Relaxed surfaces of CV2P2 (P63/mmc)

Miller indices refer to the conventional cell with roughly a = 3.1 Å, c = 14.5 Å. A slab's termination, or an adsorbate's site, needn't be the most stable one. Unless it was free, the lattice is the bulk crystal's, which may come from another functional.

A (0001) slab (2 C, 4 P and 4 V atoms), relaxed in PBEsol:
10
Lattice="3.0656 0 0 -1.5328 2.6549 0 0 0 27.1665" pbc="T T F"
P 0 1.77 7.037
V 1.533 0.885 8.833
C 0 0 9.86
V 0 1.77 10.965
P 1.533 0.885 12.517
P 1.533 0.885 14.65
V 0 1.77 16.201
C 0 0 17.307
V 1.533 0.885 18.334
P 0 1.77 20.13

A (0001) slab (6 C, 12 P and 12 V atoms), relaxed in PBEsol:
30
Lattice="5.3098 0 0 2.6549 4.5984 0 0 0 27.1665" pbc="T T F"
P 1.36 0.002 6.937
P 4.625 1.182 6.937
P 7.28 3.42 6.937
V 3.544 0.002 8.85
V 6.188 1.528 8.85
V 3.533 3.073 8.85
C 2.652 1.534 9.843
C 5.307 3.067 9.843
C 5.307 0.002 9.861
V 1.774 0.002 10.966
V 4.418 1.541 10.966
V 7.073 3.061 10.966
P 3.551 0.002 12.502
P 6.184 1.522 12.502
P 3.529 3.08 12.502
P 3.551 0.002 14.639
P 6.184 1.522 14.639
P 3.529 3.08 14.639
V 1.774 0.002 16.175
V 4.418 1.541 16.175
V 7.073 3.061 16.175
C 5.307 0.002 17.28
C 2.652 1.534 17.298
C 5.307 3.067 17.298
V 3.544 0.002 18.291
V 6.188 1.528 18.291
V 3.533 3.073 18.291
P 1.36 0.002 20.203
P 4.625 1.182 20.203
P 7.28 3.42 20.203
